Relaxed crystal structures

BiFeO4 (I41md), relaxed in r2SCAN:
{"group": "I4_1md", "cell": {"a": 6.753, "c": 6.366}, "sites": [["Fe", "4a", 0, 0, 0.015], ["Bi", "4a", 0, 0, 0.4984], ["O", "8b", 0, 0.1985, 0.2451], ["O", "8b", 0, 0.189, 0.7643]]}

Bi2MnO4 (P21/c), relaxed in r2SCAN:
{"group": "P2_1/c", "cell": {"a": 6.96, "b": 5.598, "c": 6.08, "beta": 109.28}, "sites": [["Mn", "2a", 0, 0, 0], ["Bi", "4e", 0.2652, 0.5255, 0.1782], ["O", "4e", 0.3053, 0.8723, 0.0542], ["O", "4e", 0.0349, 0.1603, 0.3448]]}

BiRuO4 (Fdd2), relaxed in r2SCAN:
{"group": "Fdd2", "cell": {"a": 9.226, "b": 9.975, "c": 6.663}, "sites": [["Ru", "8a", 0, 0, 0], ["Bi", "8a", 0, 0, 0.5062], ["O", "16b", 0.1089, 0.098, 0.223], ["O", "16b", 0.1078, 0.0768, 0.7808]]}

BiMoO4 (C2/c), relaxed in r2SCAN:
{"group": "C2/c", "cell": {"a": 12.135, "b": 4.898, "c": 5.568, "beta": 101.69}, "sites": [["Mo", "4c", 0.25, 0.25, 0], ["Bi", "4e", 0, 0.2757, 0.25], ["O", "8f", 0.2021, -0.0024, 0.7356], ["O", "8f", 0.0962, 0.4063, 0.9542]]}

BiRuO4 (C2/c), relaxed in HSE06:
{"group": "C2/c", "cell": {"a": 11.792, "b": 4.802, "c": 5.438, "beta": 103.45}, "sites": [["Ru", "4c", 0.25, 0.25, 0], ["Bi", "4e", 0, 0.2594, 0.25], ["O", "8f", 0.1925, 0.0242, 0.7009], ["O", "8f", 0.0974, 0.4078, 0.9588]]}

BiRuO4 (P21), relaxed in r2SCAN:
{"group": "P2_1", "cell": {"a": 7.547, "b": 5.485, "c": 7.583, "beta": 103.99}, "sites": [["Bi", "2a", 0.1757, 0.1971, 0.1549], ["Bi", "2a", 0.1267, 0.26, 0.6555], ["Ru", "2a", 0.3343, 0.7149, 0.954], ["Ru", "2a", 0.3326, 0.7198, 0.4574], ["O", "2a", 0.0997, 0.5175, 0.9223], ["O", "2a", 0.1878, -0.0004, 0.8966], ["O", "2a", 0.1185, 0.518, 0.377], ["O", "2a", 0.1468, -0.0169, 0.4306], ["O", "2a", 0.3196, 0.6486, 0.7038], ["O", "2a", 0.3279, 0.8099, 0.2048], ["O", "2a", 0.4462, 0.3985, 0.0289], ["O", "2a", 0.4754, 0.4442, 0.4511]]}
